Relaxed structures from a DFT study of Co at the coincidence interface of Cu(111) with N-terminated wurtzite AlN(000-1)

They can include metastable forms and reference structures, such as a clean host or a free molecule. Learned potentials proposed many of the starting structures, and made any amorphous part.

A slab (Al36Cu88N36, net moment 5.9 μB), relaxed in r2SCAN with the first 31 atoms held:
160
Lattice="8.849 2.1896 0 -6.3207 6.5687 0 0 0 35.87" pbc="T T F"
N 1.267 1.196 14.029
N 4.219 1.945 14.029
N 7.164 2.667 14.021
N -0.851 3.387 14.015
N 2.095 4.127 14.029
N 5.051 4.865 14.015
N -2.94 5.584 14.015
N -0.003 6.316 14.021
N 2.949 7.043 14.021
Al 0.829 2.896 14.648
Al 3.787 3.656 14.648
Al -3.355 7.284 14.648
Al -4.211 4.38 14.658
Al 6.729 4.367 14.658
Al -1.257 5.089 14.658
Al 1.676 5.836 14.672
Al -0.412 8.021 14.672
Al 2.525 8.737 14.672
Cu -0.004 0.984 17.049
Cu 6.314 3.134 16.995
Cu -1.249 3.168 16.955
Cu -2.552 5.348 16.955
Cu 0.017 5.346 16.995
Cu 2.546 5.334 17.049
Cu 5.061 5.319 16.955
Cu -5.071 5.355 16.995
Cu -1.282 7.519 17.049
Cu 1.263 7.531 16.978
Cu 2.513 0.97 17.111
Cu 3.792 3.136 17.111
Cu 1.276 3.161 17.111
N 0.842 2.909 6.503
N 4.634 6.559 6.503
N -0.424 8.018 6.502
N 3.791 3.639 6.729
N 6.74 4.369 6.729
N -1.265 5.098 6.729
N 1.684 5.828 6.729
N -3.373 7.288 6.73
N 2.527 8.748 6.728
Al 1.244 1.284 7.069
Al 4.289 1.914 7.069
Al 7.105 2.61 7.067
Al -0.767 3.373 7.068
Al 2.048 4.07 7.069
Al 5.035 4.933 7.068
Al -3.008 5.53 7.067
Al -0.021 6.393 7.067
Al 3.025 7.023 7.067
N 1.265 1.201 9.018
N 4.208 1.938 9.018
N 7.166 2.669 9.015
N -0.848 3.396 9.017
N 2.109 4.128 9.018
N 5.055 4.851 9.016
N -2.947 5.59 9.016
N 0 6.311 9.015
N 2.943 7.047 9.015
Al 0.842 2.908 9.585
Al 3.79 3.639 9.597
Al 6.74 4.368 9.592
Al -1.264 5.098 9.592
Al 1.684 5.829 9.595
Al 4.634 6.56 9.581
Al -3.372 7.289 9.597
Al -0.423 8.018 9.583
Al 2.527 8.748 9.595
N 0.841 2.907 11.513
N 3.789 3.64 11.519
N 6.738 4.367 11.512
N -1.262 5.097 11.512
N 1.685 5.829 11.515
N 4.634 6.562 11.505
N -3.37 7.29 11.519
N -0.423 8.017 11.509
N 2.526 8.748 11.515
Al 1.263 1.203 12.104
Al 4.216 1.938 12.104
Al 7.161 2.665 12.1
Al -0.847 3.392 12.094
Al 2.102 4.127 12.104
Al 5.054 4.86 12.094
Al -2.947 5.584 12.094
Al -0.001 6.315 12.1
Al 2.949 7.046 12.1
Cu -0.009 2.424 19.119
Cu 5.068 2.41 19.133
Cu 7.581 2.412 19.11
Cu -3.802 4.605 19.065
Cu -1.267 4.618 19.065
Cu 1.263 4.626 19.13
Cu 3.799 4.613 19.118
Cu 6.327 4.605 19.064
Cu -5.075 6.791 19.133
Cu -2.533 6.79 19.121
Cu 0.004 6.801 19.109
Cu 2.52 6.804 19.109
Cu 2.526 2.418 19.161
Cu -2.534 3.876 21.133
Cu -1.275 1.683 21.161
Cu 1.255 1.68 21.186
Cu 3.793 1.681 21.188
Cu 6.318 1.679 21.181
Cu -0.011 3.877 21.161
Cu 2.523 3.884 21.181
Cu 5.057 3.881 21.165
Cu -3.798 6.057 21.169
Cu -1.267 6.058 21.163
Cu 1.257 6.07 21.18
Cu 3.788 6.072 21.161
Cu 2.517 8.25 21.183
Cu 2.521 0.949 23.243
Cu -0.011 0.952 23.239
Cu -1.273 3.146 23.22
Cu 1.257 3.146 23.229
Cu 3.788 3.147 23.229
Cu 6.313 3.143 23.229
Cu -5.066 5.334 23.245
Cu -2.538 5.328 23.234
Cu -0.012 5.331 23.236
Cu 2.521 5.34 23.235
Cu 5.05 5.342 23.222
Cu -1.273 7.514 23.244
Cu 1.251 7.52 23.253
Cu -0.005 2.416 25.281
Cu 2.523 2.412 25.288
Cu 5.047 2.408 25.288
Cu 7.578 2.407 25.3
Cu -3.808 4.602 25.314
Cu -1.278 4.601 25.305
Cu 1.251 4.605 25.292
Cu 3.782 4.609 25.281
Cu 6.312 4.607 25.274
Cu -5.064 6.782 25.311
Cu -2.542 6.774 25.311
Cu -0.021 6.776 25.314
Cu 2.509 6.786 25.313
Cu -1.273 1.678 27.313
Cu 1.25 1.669 27.328
Cu 3.784 1.661 27.328
Cu 6.317 1.665 27.333
Cu 2.513 3.88 27.324
Cu 5.048 3.869 27.312
Cu -2.541 3.895 27.364
Cu -0.019 3.896 27.355
Cu -3.795 6.037 27.432
Cu -1.289 6.034 27.43
Cu 1.225 6.047 27.389
Cu 3.784 6.084 27.368
Cu 2.552 8.225 27.385
Cu 2.522 1.046 29.331
Cu -1.278 3.092 29.31
Cu 1.248 3.155 29.341
Cu 2.522 5.33 29.322
Cu 5.053 5.275 29.315
Cu 1.245 7.543 29.332
Cu -1.281 7.621 29.333
Cu -0.004 0.973 29.351
Cu 6.327 3.144 29.386
Cu 3.772 3.175 29.386

A slab (Al36CoCu87N36, net moment 7.8 μB), relaxed in r2SCAN with the first 31 atoms held:
160
Lattice="8.849 2.1896 0 -6.3207 6.5687 0 0 0 35.87" pbc="T T F"
N 1.267 1.196 14.029
N 4.219 1.945 14.029
N 7.164 2.667 14.021
N -0.851 3.387 14.015
N 2.095 4.127 14.029
N 5.051 4.865 14.015
N -2.94 5.584 14.015
N -0.003 6.316 14.021
N 2.949 7.043 14.021
Al 0.829 2.896 14.648
Al 3.787 3.656 14.648
Al -3.355 7.284 14.648
Al -4.211 4.38 14.658
Al 6.729 4.367 14.658
Al -1.257 5.089 14.658
Al 1.676 5.836 14.672
Al -0.412 8.021 14.672
Al 2.525 8.737 14.672
Cu -0.004 0.984 17.049
Cu 6.314 3.134 16.995
Cu -1.249 3.168 16.955
Cu -2.552 5.348 16.955
Cu 0.017 5.346 16.995
Cu 2.546 5.334 17.049
Cu 5.061 5.319 16.955
Cu -5.071 5.355 16.995
Cu -1.282 7.519 17.049
Cu 1.263 7.531 16.978
Cu 2.513 0.97 17.111
Cu 3.792 3.136 17.111
Cu 1.276 3.161 17.111
N 0.842 2.909 6.502
N 4.634 6.559 6.502
N -0.423 8.018 6.501
N 3.791 3.639 6.728
N 6.741 4.369 6.729
N -1.265 5.098 6.73
N 1.685 5.829 6.728
N -3.372 7.288 6.729
N 2.527 8.749 6.728
Al 1.244 1.284 7.069
Al 4.29 1.914 7.068
Al 7.104 2.61 7.066
Al -0.767 3.373 7.068
Al 2.047 4.07 7.068
Al 5.035 4.933 7.066
Al -3.008 5.53 7.067
Al -0.02 6.393 7.067
Al 3.025 7.023 7.066
N 1.265 1.201 9.017
N 4.208 1.938 9.017
N 7.166 2.669 9.015
N -0.848 3.396 9.017
N 2.109 4.128 9.017
N 5.055 4.851 9.016
N -2.946 5.59 9.016
N 0.001 6.31 9.015
N 2.943 7.047 9.014
Al 0.842 2.908 9.585
Al 3.79 3.639 9.597
Al 6.74 4.368 9.592
Al -1.264 5.098 9.592
Al 1.685 5.829 9.594
Al 4.633 6.56 9.58
Al -3.372 7.289 9.596
Al -0.423 8.018 9.583
Al 2.527 8.748 9.594
N 0.842 2.907 11.512
N 3.789 3.64 11.519
N 6.738 4.367 11.511
N -1.262 5.097 11.512
N 1.685 5.829 11.515
N 4.634 6.562 11.505
N -3.37 7.29 11.519
N -0.423 8.017 11.508
N 2.526 8.749 11.515
Al 1.263 1.203 12.104
Al 4.216 1.938 12.104
Al 7.161 2.665 12.099
Al -0.847 3.392 12.094
Al 2.102 4.127 12.104
Al 5.054 4.86 12.094
Al -2.947 5.584 12.094
Al 0 6.315 12.099
Al 2.949 7.046 12.099
Cu -0.009 2.426 19.12
Cu 5.068 2.409 19.132
Cu 7.581 2.412 19.109
Cu -3.803 4.605 19.062
Cu -1.267 4.618 19.063
Cu 1.264 4.626 19.133
Cu 3.798 4.612 19.12
Cu 6.326 4.604 19.063
Cu -5.075 6.793 19.132
Cu -2.533 6.79 19.121
Cu 0.004 6.801 19.11
Cu 2.519 6.804 19.11
Cu 2.526 2.42 19.165
Cu -2.535 3.874 21.124
Cu -1.278 1.681 21.16
Cu 1.25 1.683 21.189
Cu 3.792 1.679 21.188
Cu 6.319 1.68 21.182
Cu -0.011 3.879 21.165
Cu 2.523 3.882 21.189
Cu 5.056 3.876 21.164
Cu -3.8 6.057 21.164
Cu -1.263 6.059 21.161
Cu 1.259 6.071 21.183
Cu 3.787 6.072 21.159
Cu 2.516 8.252 21.183
Cu -0.018 0.952 23.243
Cu 2.515 0.95 23.239
Cu -1.277 3.143 23.211
Cu 3.789 3.14 23.238
Cu 6.311 3.138 23.24
Cu 1.255 3.15 23.241
Cu -5.07 5.335 23.24
Cu -2.534 5.329 23.211
Cu -0.005 5.337 23.244
Cu 2.521 5.343 23.241
Cu 5.049 5.338 23.209
Cu -1.267 7.517 23.241
Cu 1.253 7.524 23.259
Cu -0.013 2.412 25.28
Cu 2.517 2.409 25.297
Cu 5.054 2.398 25.312
Cu 7.574 2.398 25.329
Cu -3.796 4.603 25.271
Cu -1.273 4.593 25.28
Cu 1.252 4.613 25.316
Cu 3.783 4.6 25.271
Cu 6.305 4.599 25.268
Cu -5.08 6.785 25.309
Cu -2.538 6.784 25.282
Cu -0.007 6.794 25.337
Cu 2.506 6.795 25.324
Cu -1.299 1.681 27.316
Cu 1.234 1.68 27.339
Cu 3.787 1.654 27.343
Cu -2.537 3.858 27.331
Cu 2.535 3.878 27.337
Cu 5.035 3.871 27.332
Cu -3.797 6.054 27.342
Cu 3.796 6.073 27.303
Cu -0.009 3.856 27.36
Co -1.269 6.025 27.351
Cu 6.304 1.708 27.461
Cu 1.239 6.035 27.453
Cu 2.548 8.237 27.456
Cu 2.449 0.933 29.333
Cu -0.142 1.121 29.329
Cu 3.849 3.088 29.337
Cu 1.299 3.207 29.34
Cu -3.831 4.588 29.303
Cu -1.271 4.597 29.335
Cu 6.293 4.555 29.306
Cu 2.751 5.359 29.326
Cu -1.342 7.335 29.354
Cu 1.258 7.511 29.38

A slab (Al36CoCu87N36, net moment 7.8 μB), relaxed in r2SCAN with the first 31 atoms held:
160
Lattice="8.849 2.1896 0 -6.3207 6.5687 0 0 0 35.87" pbc="T T F"
N 1.267 1.196 14.029
N 4.219 1.945 14.029
N 7.164 2.667 14.021
N -0.851 3.387 14.015
N 2.095 4.127 14.029
N 5.051 4.865 14.015
N -2.94 5.584 14.015
N -0.003 6.316 14.021
N 2.949 7.043 14.021
Al 0.829 2.896 14.648
Al 3.787 3.656 14.648
Al -3.355 7.284 14.648
Al -4.211 4.38 14.658
Al 6.729 4.367 14.658
Al -1.257 5.089 14.658
Al 1.676 5.836 14.672
Al -0.412 8.021 14.672
Al 2.525 8.737 14.672
Cu -0.004 0.984 17.049
Cu 6.314 3.134 16.995
Cu -1.249 3.168 16.955
Cu -2.552 5.348 16.955
Cu 0.017 5.346 16.995
Cu 2.546 5.334 17.049
Cu 5.061 5.319 16.955
Cu -5.071 5.355 16.995
Cu -1.282 7.519 17.049
Cu 1.263 7.531 16.978
Cu 2.513 0.97 17.111
Cu 3.792 3.136 17.111
Cu 1.276 3.161 17.111
N 0.842 2.909 6.502
N 4.634 6.559 6.501
N -0.423 8.018 6.5
N 3.791 3.639 6.729
N 6.741 4.369 6.728
N -1.265 5.098 6.729
N 1.684 5.828 6.729
N -3.372 7.288 6.729
N 2.527 8.748 6.728
Al 1.244 1.284 7.068
Al 4.29 1.914 7.068
Al 7.104 2.61 7.066
Al -0.767 3.373 7.067
Al 2.047 4.07 7.069
Al 5.036 4.934 7.066
Al -3.008 5.53 7.067
Al -0.021 6.394 7.066
Al 3.026 7.022 7.066
N 1.265 1.201 9.017
N 4.208 1.938 9.017
N 7.166 2.669 9.014
N -0.849 3.396 9.016
N 2.109 4.129 9.018
N 5.055 4.85 9.015
N -2.946 5.59 9.016
N 0.001 6.31 9.015
N 2.943 7.047 9.015
Al 0.842 2.908 9.585
Al 3.79 3.639 9.596
Al 6.74 4.368 9.592
Al -1.264 5.098 9.592
Al 1.685 5.829 9.595
Al 4.634 6.56 9.579
Al -3.372 7.289 9.596
Al -0.423 8.018 9.582
Al 2.527 8.748 9.594
N 0.841 2.907 11.512
N 3.789 3.64 11.519
N 6.738 4.367 11.512
N -1.262 5.097 11.512
N 1.685 5.829 11.515
N 4.634 6.562 11.505
N -3.37 7.29 11.519
N -0.423 8.017 11.508
N 2.526 8.748 11.515
Al 1.263 1.203 12.104
Al 4.216 1.938 12.103
Al 7.161 2.665 12.099
Al -0.847 3.392 12.094
Al 2.102 4.127 12.104
Al 5.054 4.86 12.094
Al -2.947 5.584 12.093
Al 0 6.315 12.099
Al 2.949 7.046 12.099
Cu -0.01 2.425 19.118
Cu 5.069 2.409 19.134
Cu 7.582 2.41 19.109
Cu -3.803 4.604 19.064
Cu -1.267 4.618 19.064
Cu 1.264 4.624 19.134
Cu 3.799 4.61 19.121
Cu 6.326 4.605 19.066
Cu -5.075 6.79 19.129
Cu -2.531 6.79 19.12
Cu 0.006 6.8 19.11
Cu 2.521 6.801 19.11
Cu 2.526 2.419 19.162
Cu -2.535 3.875 21.133
Cu -1.279 1.681 21.16
Cu 1.251 1.681 21.181
Cu 3.794 1.682 21.188
Cu 6.321 1.68 21.183
Cu -0.014 3.876 21.162
Cu 2.523 3.88 21.189
Cu 5.057 3.877 21.17
Cu -3.797 6.059 21.161
Cu -1.264 6.06 21.162
Cu 1.262 6.068 21.181
Cu 3.791 6.067 21.162
Cu 2.519 8.249 21.18
Cu -0.015 0.948 23.234
Cu 2.517 0.952 23.232
Cu -1.28 3.139 23.221
Cu 1.251 3.143 23.231
Cu 3.789 3.144 23.245
Cu 6.312 3.14 23.246
Cu -5.062 5.327 23.233
Cu -2.539 5.332 23.219
Cu -0.006 5.331 23.23
Cu 2.528 5.335 23.243
Cu 5.054 5.334 23.231
Cu -1.268 7.519 23.243
Cu 1.26 7.518 23.253
Cu -0.019 2.402 25.279
Cu 2.512 2.409 25.29
Cu 5.05 2.413 25.315
Cu 7.58 2.401 25.313
Cu -3.803 4.593 25.303
Cu -1.285 4.599 25.271
Cu 1.254 4.599 25.29
Cu 3.795 4.602 25.305
Cu 6.311 4.593 25.31
Cu -5.072 6.776 25.289
Cu -2.55 6.79 25.288
Cu -0.011 6.791 25.305
Cu 2.532 6.783 25.315
Cu 1.242 1.65 27.318
Cu 3.789 1.678 27.338
Cu -0.024 3.866 27.307
Cu 2.534 3.873 27.329
Cu -1.277 6.057 27.318
Cu 1.263 6.059 27.341
Cu -1.3 1.662 27.367
Cu 6.312 1.713 27.391
Cu -2.562 3.849 27.364
Cu 5.061 3.882 27.421
Cu -3.825 6.028 27.362
Cu 3.811 6.05 27.421
Cu 2.537 8.216 27.393
Cu -0.037 0.935 29.329
Cu 2.501 0.937 29.348
Cu -1.249 3.146 29.328
Co 1.228 3.112 29.331
Cu 3.715 3.103 29.345
Cu -2.494 5.336 29.312
Cu 2.453 5.279 29.346
Cu 1.222 7.479 29.336
Cu -0.022 5.319 29.396
Cu -1.305 7.503 29.356

A slab (Al36Cu88N36, net moment 5.9 μB), relaxed in r2SCAN with the first 31 atoms held:
160
Lattice="8.849 2.1896 0 -6.3207 6.5687 0 0 0 35.87" pbc="T T F"
N 1.267 1.196 14.029
N 4.219 1.945 14.029
N 7.164 2.667 14.021
N -0.851 3.387 14.015
N 2.095 4.127 14.029
N 5.051 4.865 14.015
N -2.94 5.584 14.015
N -0.003 6.316 14.021
N 2.949 7.043 14.021
Al 0.829 2.896 14.648
Al 3.787 3.656 14.648
Al -3.355 7.284 14.648
Al -4.211 4.38 14.658
Al 6.729 4.367 14.658
Al -1.257 5.089 14.658
Al 1.676 5.836 14.672
Al -0.412 8.021 14.672
Al 2.525 8.737 14.672
Cu -0.004 0.984 17.049
Cu 6.314 3.134 16.995
Cu -1.249 3.168 16.955
Cu -2.552 5.348 16.955
Cu 0.017 5.346 16.995
Cu 2.546 5.334 17.049
Cu 5.061 5.319 16.955
Cu -5.071 5.355 16.995
Cu -1.282 7.519 17.049
Cu 1.263 7.531 16.978
Cu 2.513 0.97 17.111
Cu 3.792 3.136 17.111
Cu 1.276 3.161 17.111
N 0.842 2.909 6.502
N 4.634 6.559 6.502
N -0.423 8.018 6.501
N 3.791 3.639 6.729
N 6.74 4.369 6.729
N -1.265 5.098 6.73
N 1.684 5.829 6.729
N -3.373 7.288 6.729
N 2.527 8.748 6.728
Al 1.244 1.284 7.069
Al 4.29 1.914 7.069
Al 7.105 2.61 7.066
Al -0.767 3.373 7.068
Al 2.048 4.07 7.069
Al 5.035 4.933 7.067
Al -3.008 5.53 7.067
Al -0.021 6.394 7.067
Al 3.026 7.022 7.067
N 1.265 1.201 9.018
N 4.208 1.938 9.017
N 7.166 2.669 9.015
N -0.848 3.396 9.016
N 2.108 4.128 9.018
N 5.055 4.851 9.016
N -2.946 5.59 9.016
N 0.001 6.311 9.015
N 2.943 7.047 9.015
Al 0.842 2.908 9.585
Al 3.79 3.639 9.596
Al 6.74 4.368 9.592
Al -1.264 5.098 9.592
Al 1.685 5.829 9.595
Al 4.633 6.56 9.58
Al -3.372 7.289 9.596
Al -0.423 8.018 9.583
Al 2.527 8.748 9.595
N 0.842 2.907 11.512
N 3.789 3.64 11.519
N 6.737 4.367 11.512
N -1.262 5.097 11.512
N 1.685 5.829 11.515
N 4.634 6.562 11.505
N -3.37 7.29 11.519
N -0.423 8.017 11.508
N 2.526 8.748 11.515
Al 1.263 1.203 12.104
Al 4.216 1.938 12.104
Al 7.161 2.665 12.1
Al -0.847 3.392 12.094
Al 2.102 4.127 12.104
Al 5.054 4.86 12.094
Al -2.947 5.584 12.094
Al 0 6.315 12.1
Al 2.949 7.046 12.1
Cu -0.01 2.424 19.118
Cu 5.069 2.409 19.134
Cu 7.582 2.41 19.109
Cu -3.803 4.604 19.064
Cu -1.267 4.618 19.065
Cu 1.264 4.624 19.133
Cu 3.799 4.611 19.122
Cu 6.326 4.605 19.066
Cu -5.075 6.79 19.129
Cu -2.531 6.79 19.119
Cu 0.006 6.8 19.111
Cu 2.521 6.801 19.11
Cu 2.526 2.419 19.162
Cu -2.535 3.874 21.133
Cu -1.279 1.681 21.16
Cu 1.251 1.68 21.181
Cu 3.793 1.683 21.188
Cu 6.321 1.68 21.183
Cu -0.015 3.876 21.163
Cu 2.522 3.88 21.189
Cu 5.057 3.877 21.17
Cu -3.797 6.058 21.162
Cu -1.265 6.06 21.162
Cu 1.262 6.068 21.182
Cu 3.791 6.068 21.163
Cu 2.519 8.249 21.179
Cu -0.015 0.948 23.234
Cu 2.517 0.953 23.231
Cu -1.281 3.138 23.222
Cu 1.25 3.143 23.23
Cu 3.789 3.146 23.244
Cu 6.312 3.14 23.245
Cu -5.061 5.33 23.235
Cu -2.538 5.329 23.221
Cu -0.007 5.332 23.23
Cu 2.528 5.335 23.244
Cu 5.053 5.334 23.233
Cu -1.269 7.52 23.241
Cu 1.26 7.518 23.252
Cu -0.02 2.402 25.281
Cu 2.511 2.409 25.289
Cu 5.049 2.414 25.312
Cu 7.579 2.401 25.311
Cu -3.804 4.592 25.305
Cu -1.283 4.595 25.275
Cu 1.253 4.599 25.289
Cu 3.794 4.601 25.311
Cu 6.308 4.591 25.313
Cu -5.072 6.78 25.291
Cu -2.549 6.787 25.284
Cu -0.012 6.793 25.301
Cu 2.533 6.785 25.313
Cu 1.244 1.66 27.324
Cu 3.789 1.673 27.33
Cu -0.014 3.862 27.314
Cu 2.529 3.87 27.329
Cu -1.277 6.053 27.315
Cu 1.259 6.064 27.334
Cu -1.302 1.661 27.368
Cu 6.31 1.713 27.386
Cu -2.564 3.846 27.366
Cu 5.057 3.88 27.431
Cu -3.826 6.028 27.357
Cu 3.806 6.05 27.428
Cu 2.538 8.221 27.388
Cu -0.017 0.944 29.321
Cu 2.505 0.928 29.341
Cu 3.694 3.087 29.332
Cu -1.233 3.164 29.315
Cu -2.498 5.341 29.31
Cu 2.431 5.264 29.333
Cu 1.233 7.492 29.332
Cu 1.226 3.105 29.387
Cu -0.025 5.333 29.387
Cu -1.3 7.505 29.351
